Relaxed structures: amorphous Fe62B26Si12

A learned potential made each cell by melting and quenching, and DFT then relaxed it at 0 K.

A cell of the glass, with its volume free (26 B, 62 Fe and 12 Si atoms), relaxed in r2SCAN:
100
Lattice="10.039 0 0 0 10.039 0 0 0 10.039" pbc="T T T"
B 5.147 4.475 0.037
B 0.852 9.212 0.054
B 6.467 0.805 0.316
Fe 3.053 5.124 0.252
Fe 7.7 9.162 0.285
Fe 9.312 5.718 0.461
Fe 5.784 7.546 0.533
Fe 3.739 9.101 0.569
Fe 8.807 3.278 0.871
Fe 6.804 5.214 0.874
Fe 9.748 0.686 1
Fe 1.711 7.193 0.952
Si 2.573 2.753 1.131
B 4.777 5.857 1.087
Fe 9.694 8.384 1.469
B 5.683 1.792 1.624
Fe 1.924 9.937 1.641
Si 7.751 7.166 1.703
Fe 4.653 3.622 1.761
Fe 1.066 4.765 1.795
Fe 7.71 1.284 1.978
Fe 5.827 9.664 1.967
B 9.962 6.551 2.289
Fe 0.429 2.448 2.45
B 8.107 9.327 2.416
Fe 3.858 1.085 2.464
Si 6.972 3.513 2.46
Si 3.229 5.613 2.625
Fe 3.974 8.113 2.789
Fe 5.99 6.09 3.01
Fe 8.724 5.009 3.139
Si 1.28 8.284 3.078
B 1.787 1.193 3.195
Fe 9.815 0.107 3.502
Fe 5.703 2.041 3.778
Fe 2.824 2.934 3.772
Fe 8.71 7.61 3.754
B 4.873 9.859 3.767
Fe 1.226 6.162 3.864
Fe 8.569 2.293 3.985
Si 4.761 4.303 4.01
Fe 2.744 9.776 4.176
Fe 7.026 9.965 4.239
Fe 0.652 3.916 4.334
B 7.41 6.026 4.618
Fe 6.896 4.066 4.918
Fe 1.18 1.547 5.15
Si 2.853 7.565 5.084
B 8.664 9.087 5.118
Fe 0.584 8.534 5.247
Fe 2.819 5.233 5.403
Fe 9.352 5.907 5.431
Si 6.982 7.845 5.444
Fe 4.34 1.032 5.482
Fe 4.863 8.714 5.483
Fe 5.272 6.099 5.599
Si 7.213 1.704 5.894
B 2.033 3.357 5.94
Fe 4.154 3.44 6.038
Fe 9.045 3.483 6.046
Fe 9.32 0.58 6.234
B 0.863 4.684 6.276
B 5.919 0.079 6.57
Fe 2.367 9.601 6.555
Fe 7.377 5.716 6.872
Fe 1.299 6.836 6.861
Fe 8.862 7.829 6.88
B 7.152 3.589 6.996
B 5.677 4.396 7.11
B 4.148 5.142 7.161
Fe 3.694 7.179 7.3
B 0.617 8.794 7.3
Si 2.996 1.858 7.358
Fe 5.581 2.185 7.459
Fe 0.682 2.488 7.492
Fe 6.274 8.162 7.689
Fe 2.231 4.656 7.845
Fe 9.707 5.277 7.934
Fe 4.332 9.906 7.938
Fe 8.335 2.379 8.135
Fe 6.932 0.454 8.323
B 8.13 8.824 8.376
Fe 9.721 0.02 8.578
Fe 5.414 5.967 8.652
Fe 4.125 3.5 8.762
Fe 2.257 8.604 8.752
Si 7.774 4.464 8.946
B 2.323 6.538 8.916
Fe 0.027 7.586 9.039
B 4.609 8.122 8.955
Si 7.752 6.861 9.092
Fe 1.907 1.057 9.394
B 9.851 1.911 9.407
B 1.081 5.567 9.599
Fe 0.945 3.534 9.71
B 5.602 9.455 9.668
B 8.15 1.319 9.887
Fe 4.395 1.306 9.953
Fe 6.472 2.813 10.02
B 3.732 7.035 10

A cell of the glass, with its volume free (26 B, 62 Fe and 12 Si atoms), relaxed in r2SCAN:
100
Lattice="10.0266 0 0 0 10.0266 0 0 0 10.0266" pbc="T T T"
Fe 2.684 1.849 0.249
Fe 5.467 1.07 0.256
Fe 3.871 5.703 0.326
Si 1.335 6.196 0.273
B 9.533 3.235 0.554
Fe 0.444 8.45 0.646
Fe 7.936 1.55 0.657
Fe 1.571 3.957 0.724
B 6.998 9.557 0.746
Fe 8.89 5.771 0.773
B 8.796 9.743 1.143
Fe 0.463 1.243 1.331
B 5.445 6.746 1.281
B 7.191 6.751 1.467
Fe 4.157 3.576 1.604
Fe 2.662 9.78 1.588
Fe 6.355 4.78 1.807
Si 5.141 9.247 1.848
B 1.861 7.733 2.056
Fe 3.78 7.528 2.178
Fe 8.288 3.111 2.383
Fe 4.293 1.313 2.466
Si 2.229 2.593 2.523
Si 0.223 4.215 2.535
B 4.564 5.623 2.528
Fe 8.301 8.23 2.528
Fe 2.439 5.387 2.627
Fe 0.192 6.662 2.551
B 8.942 0.667 2.708
Fe 6.88 0.385 2.774
Si 6.072 2.654 2.885
Fe 0.6 9.239 3.042
Fe 6.111 7.238 3.182
Fe 7.979 5.683 3.522
B 5.796 5.269 3.795
Si 2.902 9.006 3.925
Fe 0.336 1.605 3.974
B 0.852 5.368 4.132
Fe 2.761 1.213 4.255
Fe 4.224 3.941 4.326
Fe 7.971 1.825 4.403
Fe 4.114 6.602 4.426
Fe 1.732 7.197 4.386
Fe 5.099 9.137 4.356
Fe 8.762 9.578 4.615
Fe 1.736 3.502 4.654
Fe 9.354 4.008 4.686
Si 9.549 7.271 4.782
Fe 6.827 3.807 4.917
B 2.524 5.36 4.852
Fe 5.226 1.599 4.976
B 6.747 0.171 5.073
Si 7.195 7.901 5.123
Fe 1.057 9.415 5.519
Fe 6.001 5.859 5.74
B 1.486 1.518 5.83
B 5.168 7.711 5.929
B 8.401 3.101 6.227
Fe 0.853 5.517 6.22
Fe 3.29 0.305 6.35
B 5.34 3.296 6.254
Fe 8.37 5.631 6.346
Fe 3.163 7.942 6.349
Fe 3.282 2.672 6.403
B 2.776 4.65 6.421
B 1.078 7.481 6.527
B 7.594 9.592 6.486
Fe 9.458 0.928 6.551
Si 0.429 3.178 6.643
Fe 7.087 1.614 6.66
Fe 5.492 9.503 6.924
Fe 7.16 7.684 7.517
Si 9.172 8.86 7.487
Fe 6.945 3.903 7.606
B 6.444 5.8 7.667
Fe 5.146 1.864 7.772
Fe 4.429 4.571 7.84
Fe 1.591 1.402 7.961
Fe 2.339 6.266 7.961
Si 4.662 7.039 7.989
Fe 1.443 8.946 7.963
Fe 1.992 3.835 8.283
Fe 8.891 2.36 8.4
B 3.439 2.403 8.485
Fe 10.005 6.978 8.471
B 8.063 5.815 8.569
Fe 7.261 0.102 8.658
Fe 9.818 4.599 8.664
Fe 3.731 0.062 8.815
B 6.859 2.173 8.925
Fe 9.729 0.273 9.272
B 0.687 2.521 9.527
Fe 6.332 6.046 9.623
Si 5.476 3.604 9.726
B 3.407 3.745 9.716
Fe 5.467 8.368 9.718
Fe 2.813 7.996 9.797
B 1.749 10.008 9.755
Fe 7.708 3.91 9.926
Fe 8.1 7.987 9.851

A cell of the glass, with its volume free (26 B, 62 Fe and 12 Si atoms), relaxed in r2SCAN:
100
Lattice="10.0073 0 0 0 10.0073 0 0 0 10.0073" pbc="T T T"
Fe 5.348 5.248 0.33
B 9.419 7.594 0.254
Fe 1.017 9.266 0.463
Fe 5.943 9.498 0.524
Fe 7.215 7.137 0.594
B 3.421 6.626 0.837
Si 4.415 1.222 0.942
Fe 6.212 3.152 1.117
B 2.343 3.279 1.271
Fe 1.395 6.94 1.261
Fe 3.461 8.854 1.32
Fe 2.127 1.147 1.427
Fe 9.621 1.043 1.536
Fe 9.122 6.003 1.456
B 7.689 0.173 1.569
Fe 8.77 3.555 1.567
B 7.238 5.018 1.619
Fe 3.532 4.843 1.943
Si 5.225 7.224 1.913
B 7.712 1.896 1.984
B 0.811 2.61 2.03
Fe 9.257 8.626 2.071
Fe 0.975 4.668 2.158
B 7.229 6.506 2.605
Fe 5.947 0.903 2.76
Fe 7.031 8.583 2.785
Si 1.53 8.885 2.763
Si 4.661 3.038 2.928
Fe 5.738 5.121 3.151
Fe 3.132 6.91 3.191
Si 3.265 0.683 3.423
Fe 2.342 2.938 3.49
Fe 0.521 6.784 3.469
Fe 4.768 8.965 3.465
Fe 8.278 0.595 3.564
Fe 8.518 5.133 3.571
B 8.529 7.252 3.551
Fe 9.558 2.837 3.66
Fe 7.037 3.075 3.69
Fe 0.85 0.845 3.948
B 3.559 4.885 3.98
Si 0.867 4.794 4.575
Fe 9.635 8.807 4.633
Fe 6.673 6.854 4.67
B 6.767 1.401 4.781
Fe 4.803 1.774 4.853
B 7.023 4.791 4.98
Fe 2.335 8.712 5.041
Fe 6.635 9.377 5.196
B 0.877 7.153 5.288
Si 4.519 7.635 5.269
Si 5.035 4.871 5.513
Fe 2.887 3.806 5.648
Fe 2.64 6.191 5.613
Si 0.723 2.594 5.725
Fe 8.84 4.061 5.722
Fe 8.897 6.569 5.725
Fe 2.651 1.19 5.753
Fe 8.519 1.282 5.876
Fe 6.584 3.114 6.229
B 6.19 1.128 6.461
Fe 4.535 9.865 6.58
Si 8.779 8.868 6.733
Fe 0.603 0.466 6.805
Fe 0.895 4.782 7.019
Fe 6.123 7.619 7.014
B 2.409 9.432 7.015
Fe 4.339 2.638 7.135
Fe 7.019 5.282 7.085
Fe 0.975 7.744 7.09
Fe 3.613 7.779 7.361
B 8.983 5.236 7.584
B 7.337 1.833 7.683
B 2.906 4.367 7.697
Fe 1.897 2.63 7.823
Fe 9.245 2.911 7.753
Fe 4.59 5.481 7.804
B 2.357 6.096 7.792
Fe 7.041 9.8 7.788
B 8.793 0.834 8.034
Fe 8.394 7.192 8.265
B 5.129 9.123 8.446
B 1.36 9.341 8.421
Si 6.257 3.547 8.623
Fe 3.087 0.504 8.822
Fe 5.468 1.274 8.793
B 6.441 6.392 8.781
B 0.229 8.142 8.904
B 6.643 8.217 8.981
Fe 0.319 5.982 9.064
Fe 0.427 1.185 9.225
Fe 2.375 7.58 9.269
Fe 3.999 3.184 9.527
Fe 7.959 4.859 9.528
Fe 4.819 7.444 9.557
Fe 2.39 4.929 9.698
Fe 7.808 1.72 9.791
B 2.101 2.356 9.8
Si 0.249 3.669 9.8
Fe 8.437 9.373 9.778

A cell of the glass, with its volume free (26 B, 62 Fe and 12 Si atoms), relaxed in r2SCAN:
100
Lattice="10.0352 0 0 0 10.0352 0 0 0 10.0352" pbc="T T T"
Fe 7.447 0.348 0.523
Fe 5.226 6.525 0.487
B 6.902 7.996 0.513
Fe 3.045 0.211 0.64
Fe 6.019 4.189 0.664
Si 3.608 8.101 0.703
B 5.174 0.723 0.814
B 8.166 4.843 0.822
Fe 0.312 0.371 0.935
Fe 4.09 2.657 0.853
Fe 8.477 2.732 0.867
Fe 0.796 4.269 1.088
Fe 2.574 6.014 1.129
Fe 9.7 6.49 1.102
B 4.096 4.751 1.639
B 0.075 8.459 1.586
Si 2.177 1.886 1.886
Fe 7.22 6.429 1.907
Fe 5.627 8.922 1.853
Fe 8.187 8.768 1.984
B 8.568 0.908 2.196
Fe 6.321 1.823 2.176
B 5.561 5.289 2.401
Fe 1.952 8.419 2.407
Fe 7.278 4.093 2.63
Fe 0.16 2.329 2.691
Fe 4.049 0.529 2.813
Fe 2.376 4.125 2.923
Fe 4.385 6.978 2.895
Si 1.44 6.228 3.113
Fe 4.746 3.444 3.197
Fe 9.632 4.62 3.245
Fe 9.446 7.287 3.356
Fe 9.98 9.776 3.359
B 8.02 5.841 3.705
Fe 7.254 9.998 3.805
Fe 8.197 2.121 3.878
B 3.434 8.676 3.859
Fe 6.813 7.66 4.011
B 2.13 9.877 3.967
B 5.163 9.108 4.052
Fe 2.804 2.042 4.293
B 1.081 3.359 4.329
B 6.452 3.201 4.399
Fe 6.165 5.39 4.458
Fe 5.411 1.352 4.624
B 7.894 4.297 4.634
Si 3.756 5.164 4.596
Si 0.673 1.309 4.813
Fe 1.307 7.941 5.014
Fe 1.389 5.211 5.234
Si 8.788 8.557 5.163
Fe 4.511 7.414 5.312
Fe 9.383 3.282 5.43
Fe 8.988 6.144 5.582
Fe 3.578 9.867 5.561
B 6.538 6.921 5.941
B 3.93 1.842 5.973
Fe 5.114 3.575 6.023
Fe 6.33 9.286 5.987
Fe 7.121 2.016 6.15
Fe 8.985 0.527 6.177
B 5.421 5.659 6.368
Si 2.668 3.354 6.644
Fe 3.463 5.446 6.843
Fe 7.496 4.776 6.926
Si 2.787 7.727 6.888
Fe 0.791 2.144 7.011
B 4.641 8.964 7.026
Si 1.612 10.017 6.974
Si 0.092 4.342 7.149
Fe 5.106 0.996 7.336
Fe 0.055 8.291 7.278
Fe 7.76 7.838 7.356
Fe 1.111 6.242 7.616
B 6.312 3.185 7.73
B 9.01 6.197 7.671
Fe 5.386 7.265 7.734
Si 7.468 0.267 8.025
Fe 8.447 2.614 8.038
Fe 5.528 5.042 8.43
Fe 9.784 0.467 8.543
Fe 4.264 3.098 8.464
Fe 3.352 9.244 8.489
Fe 2.389 1.603 8.697
Fe 2.096 4.234 8.941
Fe 3.238 6.541 8.958
B 9.766 6.888 9.056
B 7.373 4.048 9.152
Fe 9.409 4.769 9.22
B 1.55 9.896 9.236
B 4.355 1.09 9.322
Fe 7.507 6.335 9.333
Fe 5.641 9.219 9.275
Fe 6.306 2.01 9.421
Si 0.372 2.573 9.447
Fe 8.681 8.55 9.567
B 1.15 5.961 9.674
B 3.992 4.701 9.907
Fe 1.306 8.089 9.942
